Relaxed structures: R-3m TlBiTe2(0001) on P63/mmc MoSe2(0001)

4 cells of TlBiTe2(0001) on 7 of MoSe2(0001), with [2-1-10] along [5-4-10]; the film is strained by −3.4% and −3.4% in the plane and +4.7% along its normal. The learned potential PET-MAD placed the film on the substrate, for up to three pairs of terminations. DFT then relaxed up to 6 Å on each side of the interface, with the rest of the substrate held and the rest of the film rigid, and the same atoms of each slab alone.

The interface (12 Bi, 28 Mo, 56 Se, 24 Te and 12 Tl atoms), relaxed in r2SCAN+rVV10:
132
Lattice="-1.655 8.5995 0 -6.6199 -5.733 0 0 0 64" pbc="T T F"
Se -6.615 -1.911 7.166
Se -3.305 -1.911 7.166
Se -4.96 0.955 7.166
Se -1.65 0.955 7.166
Se -6.615 3.822 7.166
Se -3.305 3.822 7.166
Se -1.65 6.688 7.166
Mo -6.617 -3.823 8.82
Mo -4.962 -0.956 8.82
Mo -1.652 -0.956 8.82
Mo -6.617 1.91 8.82
Mo -3.307 1.91 8.82
Mo -4.962 4.777 8.82
Mo -1.652 4.777 8.82
Se -6.617 -1.912 10.469
Se -3.307 -1.912 10.469
Se -4.962 0.954 10.469
Se -1.653 0.954 10.469
Se -6.617 3.821 10.469
Se -3.308 3.821 10.469
Se -1.653 6.687 10.469
Se -6.62 -3.822 13.754
Se -4.965 -0.955 13.754
Se -1.655 -0.956 13.754
Se -6.62 1.911 13.754
Se -3.31 1.911 13.754
Se -4.965 4.777 13.754
Se -1.655 4.777 13.754
Mo -6.62 -1.911 15.413
Mo -3.31 -1.911 15.413
Mo -4.965 0.956 15.413
Mo -1.655 0.955 15.413
Mo -6.62 3.822 15.413
Mo -3.31 3.822 15.413
Mo -1.655 6.689 15.413
Se -6.62 -3.822 17.073
Se -4.965 -0.955 17.073
Se -1.655 -0.956 17.073
Se -6.62 1.911 17.073
Se -3.31 1.911 17.073
Se -4.965 4.777 17.073
Se -1.655 4.777 17.073
Se -6.62 -1.911 20.317
Se -3.31 -1.911 20.317
Se -4.965 0.956 20.317
Se -1.655 0.955 20.317
Se -6.62 3.822 20.317
Se -3.31 3.822 20.317
Se -1.655 6.689 20.317
Mo -6.62 -3.822 21.976
Mo -4.965 -0.955 21.976
Mo -1.655 -0.956 21.976
Mo -6.62 1.911 21.976
Mo -3.31 1.911 21.976
Mo -4.965 4.777 21.976
Mo -1.655 4.777 21.976
Se -6.62 -1.911 23.636
Se -3.31 -1.911 23.636
Se -4.965 0.956 23.636
Se -1.655 0.955 23.636
Se -6.62 3.822 23.636
Se -3.31 3.822 23.636
Se -1.655 6.689 23.636
Se -6.61 -3.803 26.859
Se -4.961 -0.933 26.856
Se -1.656 -0.932 26.855
Se -6.615 1.923 26.855
Se -3.303 1.928 26.865
Se -4.954 4.796 26.859
Se -1.654 4.788 26.853
Mo -6.614 -1.885 28.512
Mo -3.311 -1.888 28.512
Mo -4.96 0.968 28.517
Mo -1.645 0.973 28.517
Mo -6.606 3.836 28.51
Mo -3.302 3.841 28.521
Mo -1.661 6.697 28.501
Se -6.596 -3.795 30.156
Se -4.961 -0.937 30.182
Se -1.65 -0.942 30.172
Se -6.634 1.916 30.151
Se -3.302 1.928 30.174
Se -4.958 4.803 30.173
Se -1.649 4.798 30.179
Tl -1.371 1.217 33.048
Tl -5.338 2.765 33.06
Te -5.406 -3.883 34.849
Te -6.244 0.27 34.818
Te -2.141 -1.214 34.86
Te -2.859 3.304 34.913
Bi -7.896 2.217 36.548
Bi -3.756 0.789 36.576
Bi -7.055 -2.072 36.844
Bi -4.604 5.07 36.839
Te -1.264 1.269 38.543
Te -2.097 5.614 38.537
Te -4.555 -1.549 38.559
Te -5.425 2.684 38.551
Tl -5.406 -3.975 40.767
Tl -2.096 -1.109 40.767
Tl -6.233 0.325 40.767
Tl -2.923 3.191 40.767
Te -7.061 -2.063 43.003
Te -3.751 0.804 43.003
Te -7.888 2.237 43.003
Te -4.578 5.103 43.003
Bi -4.58 -1.586 44.85
Bi -1.269 1.28 44.85
Bi -5.407 2.713 44.85
Bi -2.097 5.58 44.85
Te -5.407 -3.972 46.696
Te -2.097 -1.106 46.696
Te -6.234 0.327 46.696
Te -2.924 3.194 46.696
Tl -7.061 -2.064 48.934
Tl -3.751 0.802 48.934
Tl -7.888 2.236 48.934
Tl -4.578 5.102 48.934
Te -4.578 -1.585 51.171
Te -1.268 1.281 51.171
Te -5.406 2.715 51.171
Te -2.096 5.581 51.171
Bi -2.09 -1.093 52.931
Bi -6.228 0.341 52.931
Bi -5.4 -3.954 53.13
Bi -2.918 3.212 53.13
Te -7.049 -2.026 54.901
Te -3.763 0.766 54.879
Te -7.901 2.2 54.879
Te -4.566 5.141 54.901
Tl -1.267 1.293 56.836
Tl -5.405 2.726 56.836

The strained slab of R-3m TlBiTe2(0001) alone (12 Bi, 24 Te and 12 Tl atoms), relaxed in r2SCAN+rVV10:
48
Lattice="-1.655 8.5995 0 -6.6199 -5.733 0 0 0 38.4" pbc="T T F"
Tl -1.272 1.281 7.276
Tl -5.41 2.714 7.276
Te -5.383 -3.898 9.185
Te -2.114 -1.149 9.169
Te -6.251 0.284 9.168
Te -2.901 3.268 9.185
Bi -3.756 0.799 10.896
Bi -7.893 2.232 10.896
Bi -7.072 -2.083 11.156
Bi -4.589 5.083 11.156
Te -4.569 -1.549 12.862
Te -1.274 1.276 12.879
Te -5.411 2.709 12.879
Te -2.087 5.618 12.861
Tl -5.405 -3.968 15.122
Tl -2.095 -1.102 15.122
Tl -6.232 0.332 15.122
Tl -2.922 3.198 15.122
Te -7.06 -2.056 17.358
Te -3.75 0.811 17.358
Te -7.887 2.244 17.358
Te -4.577 5.111 17.358
Bi -4.579 -1.579 19.206
Bi -1.269 1.287 19.206
Bi -5.406 2.721 19.206
Bi -2.096 5.587 19.206
Te -5.406 -3.965 21.052
Te -2.096 -1.099 21.052
Te -6.233 0.334 21.052
Te -2.923 3.201 21.052
Tl -7.06 -2.057 23.29
Tl -3.75 0.809 23.29
Tl -7.887 2.243 23.29
Tl -4.577 5.109 23.29
Te -4.577 -1.578 25.527
Te -1.268 1.288 25.527
Te -5.405 2.722 25.527
Te -2.095 5.588 25.527
Bi -2.089 -1.085 27.287
Bi -6.227 0.348 27.287
Bi -5.399 -3.947 27.486
Bi -2.917 3.22 27.486
Te -3.762 0.774 29.234
Te -7.9 2.207 29.234
Te -7.048 -2.019 29.256
Te -4.566 5.148 29.256
Tl -1.266 1.3 31.191
Tl -5.404 2.733 31.191
